Relaxed point defects in CdZn19Sn20N40 (P-4)

Each is one defect in a periodic cell, named by the atoms that it adds and removes. Nearby atoms may have rearranged, and its site needn't be the most stable one. Unless it was free, the lattice is the bulk crystal's, which may come from another functional.

Sn in place of one N atom (CdN39Sn21Zn19, charge +2, atomic moments summing to 0.7 μB), loosely relaxed in r2SCAN:
80
Lattice="0 0 9.4468 10.7077 0 0 0 10.7077 0" pbc="T T T"
Zn 7.419 1.063 0.035
Zn 8.488 4.254 0.038
Zn 3.165 4.398 0.04
Zn 5.495 5.417 0.029
Zn 9.599 7.469 0.027
Zn 6.451 8.566 0.027
Zn 3.263 9.616 0.038
Cd 10.668 10.667 0.032
Zn 4.32 1.991 0.051
Sn 0.799 2.808 0.247
N 3.837 0.452 1.205
N 7.847 2.697 1.158
N 4.646 3.767 1.247
N 9.08 5.86 1.162
N 5.883 6.965 1.188
N 2.666 8.017 1.217
N 6.997 10.138 1.187
N 1.574 4.598 1.281
N 10.136 8.981 1.292
Sn 2.157 1.028 2.326
Sn 9.529 2.155 2.306
Sn 6.334 3.213 2.403
Sn 10.628 5.337 2.431
Sn 7.493 6.423 2.387
Sn 4.281 7.472 2.399
Sn 5.407 10.648 2.407
Sn 1.071 8.55 2.453
Sn 8.55 9.622 2.452
Sn 3.166 4.207 2.725
N 9.072 0.557 3.598
N 5.87 1.582 3.58
N 10.08 3.732 3.606
N 6.915 4.823 3.562
N 0.513 6.926 3.596
N 8.004 8 3.618
N 4.815 9.059 3.602
N 1.619 10.158 3.617
N 2.634 2.549 3.744
N 3.725 5.917 3.666
Zn 10.69 0.018 4.709
Zn 7.464 1.07 4.742
Zn 0.941 3.145 4.728
Zn 8.492 4.284 4.741
Zn 5.398 5.387 4.747
Zn 3.233 9.624 4.743
Zn 4.318 2.026 4.761
Zn 2.093 6.47 4.752
Zn 9.608 7.475 4.752
Zn 6.405 8.536 4.756
N 4.854 3.718 5.799
N 1.509 4.817 5.802
N 3.756 0.497 5.923
N 0.5 1.584 5.932
N 7.971 2.689 5.878
N 9.071 5.871 5.897
N 5.878 6.941 5.925
N 2.674 8.016 5.899
N 10.148 9.111 5.867
N 6.925 10.159 5.874
Sn 3.185 4.275 6.808
Sn 9.562 2.131 7.047
Sn 1.05 8.586 7.038
Sn 2.146 1.064 7.063
Sn 6.387 3.197 7.101
Sn 10.677 5.355 7.083
Sn 7.494 6.427 7.108
Sn 4.284 7.513 7.089
Sn 8.525 9.617 7.061
Sn 5.354 10.67 7.116
N 8.946 0.567 8.234
N 3.688 5.831 8.227
N 1.724 10.135 8.248
N 5.844 1.597 8.288
N 2.672 2.761 8.266
N 10.12 3.741 8.291
N 6.939 4.806 8.284
N 0.487 6.983 8.266
N 8.033 8.026 8.304
N 4.837 9.061 8.328
Zn 2.086 6.714 9.346

Sn in place of one N atom (CdN39Sn21Zn19, charge +4, atomic moments summing to 0.7 μB), loosely relaxed in r2SCAN:
80
Lattice="0 0 9.4468 10.7077 0 0 0 10.7077 0" pbc="T T T"
Zn 7.407 1.047 0.02
Zn 4.328 2.007 0.043
Zn 8.49 4.265 0.031
Zn 5.532 5.441 0.015
Zn 9.593 7.47 0.023
Zn 6.448 8.557 0.02
Zn 3.259 9.605 0.021
Cd 10.661 10.675 0.036
Zn 3.211 4.448 0.057
Sn 0.847 2.865 0.236
N 7.865 2.687 1.134
N 3.818 0.463 1.183
N 4.659 3.76 1.248
N 9.08 5.855 1.159
N 5.885 6.968 1.194
N 2.671 8.023 1.214
N 6.984 10.137 1.181
N 1.593 4.607 1.279
N 10.133 8.988 1.283
Sn 2.247 1.009 2.392
Sn 9.443 2.182 2.375
Sn 6.342 3.216 2.398
Sn 10.637 5.361 2.414
Sn 7.493 6.423 2.392
Sn 4.281 7.471 2.4
Sn 1.065 8.538 2.433
Sn 8.536 9.601 2.439
Sn 5.406 10.642 2.402
Sn 3.182 4.221 2.728
N 9.085 0.546 3.582
N 5.866 1.584 3.566
N 10.109 3.734 3.58
N 6.923 4.815 3.564
N 0.517 6.927 3.598
N 8.004 7.997 3.624
N 4.801 9.067 3.6
N 1.59 10.175 3.59
N 2.618 2.556 3.732
N 3.725 5.919 3.678
Zn 10.679 0.002 4.73
Zn 7.453 1.064 4.741
Zn 0.935 3.151 4.746
Zn 8.5 4.289 4.742
Zn 3.229 9.614 4.748
Zn 4.327 2.03 4.763
Zn 5.399 5.378 4.75
Zn 2.089 6.468 4.76
Zn 9.609 7.469 4.757
Zn 6.4 8.536 4.753
N 4.824 3.707 5.815
N 1.5 4.808 5.814
N 3.75 0.502 5.91
N 0.496 1.582 5.93
N 7.974 2.688 5.867
N 9.088 5.852 5.905
N 5.881 6.938 5.915
N 2.662 8.023 5.9
N 10.143 9.106 5.87
N 6.929 10.161 5.867
Sn 3.168 4.283 6.827
Sn 9.55 2.112 7.041
Sn 1.039 8.584 7.046
Sn 2.142 1.049 7.052
Sn 6.388 3.194 7.094
Sn 10.679 5.345 7.107
Sn 7.497 6.425 7.097
Sn 4.289 7.519 7.072
Sn 8.521 9.606 7.064
Sn 5.352 10.667 7.107
N 8.947 0.56 8.241
N 3.694 5.839 8.217
N 5.836 1.596 8.282
N 2.619 2.749 8.32
N 10.144 3.692 8.331
N 6.954 4.796 8.272
N 0.482 6.979 8.273
N 8.029 8.017 8.302
N 4.836 9.061 8.321
N 1.709 10.145 8.259
Zn 2.091 6.733 9.334

Sn in place of one Cd atom (N40Sn21Zn19, charge +2), loosely relaxed in r2SCAN:
80
Lattice="0 0 9.4468 10.7077 0 0 0 10.7077 0" pbc="T T T"
Sn 0.003 0 0.005
Zn 7.455 1.092 0.017
Zn 3.255 9.617 0.017
N 3.741 0.535 1.145
N 4.815 3.746 1.141
N 5.896 6.964 1.142
N 6.968 10.174 1.148
N 0.537 1.615 1.183
N 8.034 2.676 1.154
N 1.605 4.818 1.153
N 9.105 5.891 1.154
N 2.675 8.032 1.155
N 10.171 9.095 1.184
Sn 3.222 4.293 2.348
Sn 7.489 6.419 2.348
Sn 5.353 0.002 2.353
Sn 2.194 1.071 2.409
Sn 9.591 2.171 2.412
Sn 6.412 3.222 2.351
Sn 0.001 5.356 2.353
Sn 4.298 7.489 2.351
Sn 1.117 8.539 2.412
Sn 8.515 9.637 2.411
N 5.885 1.609 3.549
N 4.823 9.1 3.549
N 9.102 0.533 3.576
N 2.677 2.694 3.568
N 10.177 3.76 3.575
N 6.958 4.82 3.556
N 3.753 5.89 3.556
N 0.533 6.95 3.576
N 8.032 8.014 3.572
N 1.606 10.176 3.575
Zn 0 0.001 4.719
Zn 7.467 1.082 4.716
Zn 4.305 2.162 4.716
Zn 1.081 3.238 4.72
Zn 8.548 4.307 4.719
Zn 5.356 5.355 4.717
Zn 2.163 6.403 4.719
Zn 9.629 7.47 4.721
Zn 6.404 8.546 4.716
Zn 3.24 9.627 4.717
N 3.761 0.532 5.86
N 0.533 1.606 5.865
N 8.013 2.68 5.865
N 4.818 3.752 5.878
N 1.609 4.822 5.886
N 9.101 5.887 5.887
N 5.89 6.957 5.88
N 2.697 8.029 5.865
N 10.176 9.104 5.867
N 6.948 10.177 5.859
Sn 2.174 1.117 7.023
Sn 9.632 2.196 7.026
Sn 1.078 8.514 7.027
Sn 8.532 9.594 7.023
Sn 5.356 0.001 7.083
Sn 6.416 3.22 7.087
Sn 3.222 4.297 7.084
Sn 0.002 5.354 7.083
Sn 7.487 6.413 7.084
Sn 4.293 7.491 7.088
N 9.104 0.533 8.258
N 5.896 1.603 8.283
N 2.677 2.675 8.281
N 10.175 3.741 8.289
N 6.964 4.814 8.293
N 3.748 5.894 8.293
N 0.536 6.967 8.29
N 8.034 8.033 8.283
N 4.815 9.106 8.284
N 1.607 10.176 8.256
Zn 4.283 2.145 9.437
Zn 1.093 3.257 9.421
Zn 8.565 4.281 9.443
Zn 5.358 5.355 9.441
Zn 2.149 6.428 9.443
Zn 9.618 7.45 9.421
Zn 6.429 8.566 9.439

Sn in place of one Zn atom (CdN40Sn21Zn18, charge +2), loosely relaxed in r2SCAN:
80
Lattice="0 0 9.4468 10.7077 0 0 0 10.7077 0" pbc="T T T"
Zn 4.319 2.119 0.019
Zn 8.525 4.282 0.019
Zn 3.248 9.627 0.003
N 4.812 3.749 1.138
N 5.893 6.963 1.138
N 3.742 0.538 1.162
N 8.039 2.667 1.153
N 1.612 4.85 1.181
N 9.101 5.86 1.157
N 2.673 8.036 1.166
N 6.973 10.173 1.159
N 0.572 1.713 1.276
N 10.13 8.957 1.275
Sn 6.423 3.215 2.348
Sn 7.484 6.427 2.35
Sn 4.298 7.504 2.345
Sn 2.208 1.06 2.446
Sn 9.576 2.164 2.444
Sn 3.269 4.292 2.403
Sn 10.664 5.385 2.419
Sn 1.087 8.542 2.406
Sn 8.536 9.612 2.404
Sn 5.366 10.703 2.357
N 5.893 1.611 3.544
N 6.95 4.819 3.544
N 9.102 0.522 3.583
N 2.693 2.704 3.593
N 10.169 3.765 3.601
N 3.761 5.905 3.565
N 0.55 6.944 3.613
N 8.005 8.004 3.588
N 4.818 9.1 3.551
N 1.605 10.169 3.587
Zn 7.463 1.061 4.718
Zn 4.325 2.157 4.716
Zn 1.08 3.233 4.72
Zn 8.53 4.312 4.715
Zn 5.379 5.372 4.719
Zn 2.173 6.422 4.727
Zn 9.612 7.494 4.724
Zn 6.398 8.544 4.721
Zn 3.243 9.615 4.721
Zn 10.7 10.683 4.722
N 3.784 0.547 5.838
N 8.001 2.701 5.84
N 6.936 10.161 5.847
N 0.538 1.614 5.854
N 4.832 3.755 5.871
N 1.612 4.816 5.882
N 9.082 5.886 5.88
N 5.889 6.951 5.891
N 2.704 8.015 5.864
N 10.172 9.093 5.874
Sn 2.165 1.039 6.992
Sn 9.595 2.121 6.989
Sn 3.25 4.333 7.041
Sn 0 5.409 7.032
Sn 1.088 8.548 7.038
Sn 8.535 9.614 7.04
Sn 6.423 3.213 7.088
Sn 7.488 6.428 7.098
Sn 4.299 7.511 7.092
Sn 5.361 10.702 7.078
N 8.972 0.577 8.183
N 1.738 10.137 8.19
N 5.864 1.612 8.278
N 2.68 2.678 8.262
N 10.169 3.745 8.254
N 6.969 4.81 8.29
N 3.751 5.895 8.293
N 0.543 6.964 8.283
N 8.045 8.031 8.288
N 4.845 9.104 8.295
Zn 7.463 1.072 9.445
Sn 1.076 3.24 9.445
Zn 5.363 5.362 9.441
Zn 2.164 6.49 9.422
Zn 9.628 7.462 9.442
Zn 6.449 8.572 9.445
Cd 10.683 10.643 9.43
